Relaxed structures: P21/c NdPO4(001) on F-43m ErNiSb(110)

2 cells of NdPO4(001) on 3 of ErNiSb(110), with [100] along [001]; the film is strained by −2.2% and −4.5% in the plane and +2.9% along its normal. The learned potential PET-MAD placed the film on the substrate, for up to three pairs of terminations. DFT then relaxed up to 6 Å on each side of the interface, with the rest of the substrate held and the rest of the film rigid, and the same atoms of each slab alone.

The interface (30 Er, 24 Nd, 30 Ni, 96 O, 24 P and 30 Sb atoms), relaxed in r2SCAN+rVV10:
234
Lattice="0 6.2516 0 -13.2617 0 0 0 0 56" pbc="T T F"
Sb -11.052 0.061 6.849
Sb -6.631 0.061 6.849
Sb -2.211 0.061 6.849
Er -11.054 3.178 6.905
Er -6.634 3.178 6.905
Er -2.213 3.178 6.905
Ni -8.845 1.495 7.101
Ni -4.424 1.495 7.101
Ni -0.003 1.495 7.101
Er -8.841 0.001 9.175
Er -4.42 0.001 9.175
Er 0 0.001 9.175
Sb -8.843 3.139 9.151
Sb -4.423 3.139 9.151
Sb -0.002 3.139 9.151
Ni -11.052 4.662 9.17
Ni -6.631 4.662 9.17
Ni -2.211 4.662 9.17
Sb -11.051 0 11.415
Sb -6.631 0 11.415
Sb -2.21 0 11.415
Ni -8.841 1.563 11.415
Ni -4.421 1.563 11.415
Ni 0 1.563 11.415
Er -11.051 3.126 11.415
Er -6.631 3.126 11.415
Er -2.21 3.126 11.415
Er -8.841 0 13.625
Er -4.421 0 13.625
Er 0 0 13.625
Sb -8.841 3.126 13.625
Sb -4.421 3.126 13.625
Sb 0 3.126 13.625
Ni -11.051 4.689 13.625
Ni -6.631 4.689 13.625
Ni -2.21 4.689 13.625
Sb -11.051 0 15.835
Sb -6.631 0 15.835
Sb -2.21 0 15.835
Ni -8.841 1.563 15.835
Ni -4.421 1.563 15.835
Ni 0 1.563 15.835
Er -11.051 3.126 15.835
Er -6.631 3.126 15.835
Er -2.21 3.126 15.835
Er -8.841 0 18.046
Er -4.421 0 18.046
Er 0 0 18.046
Sb -8.841 3.126 18.046
Sb -4.421 3.126 18.046
Sb 0 3.126 18.046
Ni -11.051 4.689 18.046
Ni -6.631 4.689 18.046
Ni -2.21 4.689 18.046
Sb -11.051 0 20.256
Sb -6.631 0 20.256
Sb -2.21 0 20.256
Ni -8.841 1.563 20.256
Ni -4.421 1.563 20.256
Ni 0 1.563 20.256
Er -11.051 3.126 20.256
Er -6.631 3.126 20.256
Er -2.21 3.126 20.256
Sb -8.834 3.128 22.446
Ni -11.063 4.693 22.443
Er -4.399 0.014 22.488
Sb -4.413 3.134 22.46
Sb -0.011 3.112 22.454
Ni -6.612 4.708 22.453
Ni -2.212 4.692 22.458
Er -8.839 6.242 22.468
Er -0.017 6.243 22.466
Ni -8.839 1.544 24.597
Er -11.069 3.105 24.619
Sb -11.116 0.002 24.685
Sb -6.575 0.046 24.702
Sb -2.188 0.007 24.737
Ni -4.409 1.534 24.71
Ni -0.003 1.488 24.709
Er -2.21 3.114 24.663
Er -6.606 3.151 24.652
Ni -2.198 4.539 26.661
Ni -11.097 4.582 26.663
Ni -6.61 4.667 26.683
Er -8.861 6.209 26.726
Sb -8.842 3.149 26.768
Sb -13.249 3.078 26.869
Sb -4.437 3.223 26.988
Er -4.349 0.101 27.058
Er -13.259 6.215 27.127
O -2.415 0.368 28.455
O -9.184 0.434 28.822
O -5.135 0.317 29.234
O -12.131 0.397 29.192
O -0.882 4.898 29.302
Nd -2.159 2.657 29.367
O -7.551 4.865 29.432
P -2.088 5.763 29.72
Nd -8.755 2.592 29.887
P -8.719 5.725 29.93
O -6.5 2.271 30.105
O -3.167 4.734 30.063
O -0.041 2.365 30.331
O -9.819 4.727 30.302
P -12.178 1.332 30.404
P -5.348 1.298 30.395
Nd -5.443 4.442 30.468
Nd -12.128 4.473 30.497
O -10.943 2.23 30.607
O -4.171 2.242 30.682
O -1.835 0.476 30.852
O -8.39 0.418 31.075
O -5.615 0.433 31.644
O -12.294 0.426 31.651
O -7.281 4.295 32.048
O -0.695 4.373 32.053
O -8.851 2.476 32.675
O -2.213 2.465 32.696
O -11.294 4.269 32.764
O -4.655 4.271 32.758
Nd -0.98 0.232 33.215
P -7.695 3.353 33.187
P -1.076 3.377 33.164
Nd -7.581 0.194 33.287
O -13.21 2.393 33.529
O -6.594 2.361 33.584
O -9.883 6.19 33.575
O -3.256 6.191 33.564
Nd -10.936 2.092 33.846
Nd -4.282 2.098 33.828
P -10.98 5.186 33.943
P -4.345 5.185 33.942
O -8.041 4.275 34.343
O -1.411 4.275 34.343
O -12.132 6.07 34.456
O -5.501 6.07 34.456
O -10.63 4.239 35.095
O -3.999 4.239 35.095
O -9.076 1.979 35.383
O -2.445 1.979 35.383
O -7.572 0.147 36.02
O -0.941 0.147 36.02
O -11.663 1.942 36.133
O -5.032 1.942 36.133
P -8.72 1.037 36.529
P -2.089 1.037 36.529
Nd -8.778 4.135 36.676
Nd -2.147 4.135 36.676
O -9.807 0.047 36.906
O -3.176 0.047 36.906
O -13.143 3.804 36.88
O -6.512 3.804 36.88
Nd -12.111 6.008 37.185
Nd -5.48 6.008 37.185
P -12.02 2.853 37.288
P -5.389 2.853 37.288
O -8.443 1.907 37.736
O -1.812 1.907 37.736
O -10.912 3.761 37.813
O -4.281 3.761 37.813
O -12.355 1.946 38.471
O -5.724 1.946 38.471
O -7.352 5.812 38.732
O -0.722 5.812 38.732
O -8.795 3.996 39.394
O -2.165 3.996 39.394
O -11.265 5.851 39.47
O -4.634 5.851 39.47
P -7.686 4.904 39.916
P -1.056 4.904 39.916
Nd -7.594 1.748 40.018
Nd -0.963 1.748 40.018
O -9.898 1.461 40.294
O -3.268 1.461 40.294
O -13.195 3.954 40.324
O -6.564 3.954 40.324
Nd -10.93 3.624 40.53
Nd -4.299 3.624 40.53
P -10.984 0.472 40.675
P -4.353 0.472 40.675
O -8.041 5.819 41.07
O -1.411 5.819 41.07
O -12.132 1.362 41.183
O -5.501 1.362 41.183
O -10.63 5.782 41.822
O -3.999 5.782 41.822
O -9.076 3.522 42.11
O -2.445 3.522 42.11
O -7.572 1.691 42.747
O -0.941 1.691 42.747
O -11.663 3.486 42.861
O -5.032 3.486 42.861
P -8.74 2.55 43.239
P -2.11 2.55 43.239
Nd -8.812 5.635 43.446
Nd -2.181 5.635 43.446
O -9.846 1.553 43.582
O -3.215 1.553 43.582
O -13.144 5.34 43.557
O -6.513 5.34 43.557
Nd -12.114 1.28 44.002
Nd -5.484 1.28 44.002
P -12.068 4.368 44.032
P -5.437 4.368 44.032
O -8.481 3.4 44.471
O -1.85 3.4 44.471
O -10.979 5.285 44.634
O -4.348 5.285 44.634
O -12.498 3.425 45.155
O -5.868 3.425 45.155
O -7.445 0.934 45.508
O -0.815 0.934 45.508
O -8.892 5.337 46.304
O -2.261 5.337 46.304
O -11.18 1.342 46.459
O -4.55 1.342 46.459
P -7.78 0.064 46.74
P -1.149 0.064 46.74
Nd -7.71 3.109 46.804
Nd -1.079 3.109 46.804
O -13.259 5.378 47.111
O -6.628 5.378 47.111
Nd -10.993 5.296 47.474
Nd -4.362 5.296 47.474
P -11.086 2.087 47.823
P -4.455 2.087 47.823
O -9.899 3.102 47.806
O -3.268 3.102 47.806
O -8.17 0.963 47.875
O -1.54 0.963 47.875
O -12.282 3.04 48.041
O -5.651 3.04 48.041
O -10.985 0.978 48.86
O -4.355 0.978 48.86

The strained slab of P21/c NdPO4(001) alone (24 Nd, 96 O and 24 P atoms), relaxed in r2SCAN+rVV10:
144
Lattice="0 6.2516 0 -13.2617 0 0 0 0 34.56" pbc="T T F"
O -2.073 0.481 7.292
O -8.819 0.719 7.468
O -11.811 0.407 8.147
O -0.815 4.632 8.105
O -4.794 0.534 8.227
O -7.399 4.914 8.155
O -3.176 4.592 8.344
P -1.985 5.614 8.319
P -8.607 5.834 8.458
O -9.757 4.777 8.566
Nd -2.113 2.392 8.656
O -6.348 2.432 8.841
Nd -8.628 2.636 8.846
O -13.153 2.353 9.059
P -11.996 1.367 9.281
P -5.269 1.449 9.319
Nd -12.024 4.585 9.287
Nd -5.328 4.673 9.284
O -10.834 2.354 9.554
O -1.896 0.127 9.683
O -8.452 0.324 9.815
O -4.175 2.404 9.851
O -5.7 0.561 10.512
O -12.209 0.534 10.573
O -7.194 4.308 10.854
O -0.505 4.359 10.911
O -8.74 2.484 11.43
O -2.062 2.474 11.4
O -11.161 4.329 11.542
O -4.545 4.383 11.541
Nd -0.921 0.22 12.029
P -7.613 3.384 12.002
P -0.963 3.388 11.999
Nd -7.561 0.221 12.06
O -3.199 0.021 12.444
O -6.536 2.398 12.449
O -9.836 6.25 12.437
O -13.161 2.394 12.468
Nd -10.881 2.134 12.63
Nd -4.226 2.172 12.6
P -10.932 5.231 12.754
P -4.293 5.252 12.767
O -8.016 4.3 13.14
O -1.385 4.3 13.14
O -12.107 6.095 13.252
O -5.476 6.095 13.252
O -10.604 4.264 13.892
O -3.973 4.264 13.892
O -9.05 2.004 14.18
O -2.419 2.004 14.18
O -7.546 0.173 14.817
O -0.915 0.173 14.817
O -11.637 1.967 14.93
O -5.006 1.967 14.93
P -8.695 1.062 15.326
P -2.064 1.062 15.326
Nd -8.752 4.161 15.473
Nd -2.121 4.161 15.473
O -9.781 0.072 15.703
O -3.15 0.072 15.703
O -13.117 3.83 15.677
O -6.486 3.83 15.677
Nd -12.085 6.034 15.982
Nd -5.454 6.034 15.982
P -11.995 2.879 16.085
P -5.364 2.879 16.085
O -8.417 1.933 16.533
O -1.786 1.933 16.533
O -10.886 3.786 16.61
O -4.255 3.786 16.61
O -12.33 1.971 17.268
O -5.699 1.971 17.268
O -7.327 5.838 17.529
O -0.696 5.838 17.529
O -8.77 4.021 18.191
O -2.139 4.021 18.191
O -11.239 5.876 18.267
O -4.609 5.876 18.267
P -7.661 4.93 18.713
P -1.03 4.93 18.713
Nd -7.568 1.773 18.815
Nd -0.937 1.773 18.815
O -9.873 1.486 19.091
O -3.242 1.486 19.091
O -13.169 3.979 19.121
O -6.538 3.979 19.121
Nd -10.904 3.65 19.327
Nd -4.273 3.65 19.327
P -10.958 0.497 19.472
P -4.328 0.497 19.472
O -8.016 5.844 19.867
O -1.385 5.844 19.867
O -12.107 1.387 19.98
O -5.476 1.387 19.98
O -10.604 5.808 20.619
O -3.973 5.808 20.619
O -9.05 3.548 20.907
O -2.419 3.548 20.907
O -7.546 1.716 21.544
O -0.915 1.716 21.544
O -11.637 3.511 21.658
O -5.006 3.511 21.658
P -8.715 2.575 22.036
P -2.084 2.575 22.036
Nd -8.786 5.66 22.243
Nd -2.155 5.66 22.243
O -9.82 1.578 22.379
O -3.189 1.578 22.379
O -13.118 5.366 22.354
O -6.487 5.366 22.354
Nd -12.089 1.305 22.799
Nd -5.458 1.305 22.799
P -12.042 4.393 22.829
P -5.411 4.393 22.829
O -8.456 3.425 23.268
O -1.825 3.425 23.268
O -10.953 5.31 23.431
O -4.322 5.31 23.431
O -12.473 3.451 23.952
O -5.842 3.451 23.952
O -7.42 0.959 24.305
O -0.789 0.959 24.305
O -8.866 5.362 25.101
O -2.235 5.362 25.101
O -11.155 1.367 25.256
O -4.524 1.367 25.256
P -7.754 0.089 25.537
P -1.124 0.089 25.537
Nd -7.684 3.134 25.601
Nd -1.053 3.134 25.601
O -13.234 5.403 25.908
O -6.603 5.403 25.908
Nd -10.967 5.321 26.271
Nd -4.337 5.321 26.271
P -11.06 2.112 26.62
P -4.429 2.112 26.62
O -9.873 3.127 26.603
O -3.242 3.127 26.603
O -8.145 0.988 26.672
O -1.514 0.988 26.672
O -12.256 3.065 26.838
O -5.625 3.065 26.838
O -10.96 1.004 27.657
O -4.329 1.004 27.657
